Relaxed crystal structures

SrPt2Ge2 (I4/mmm), relaxed in r2SCAN:
{"group": "I4/mmm", "cell": {"a": 4.495, "c": 10.009}, "sites": [["Sr", "2a", 0, 0, 0], ["Ge", "4d", 0, 0.5, 0.25], ["Pt", "4e", 0, 0, 0.3609]]}

SrAl2Ge2 (I4/mmm), relaxed in r2SCAN:
{"group": "I4/mmm", "cell": {"a": 4.094, "c": 13.344}, "sites": [["Sr", "2a", 0, 0, 0], ["Al", "4d", 0, 0.5, 0.25], ["Ge", "4e", 0, 0, 0.3673]]}
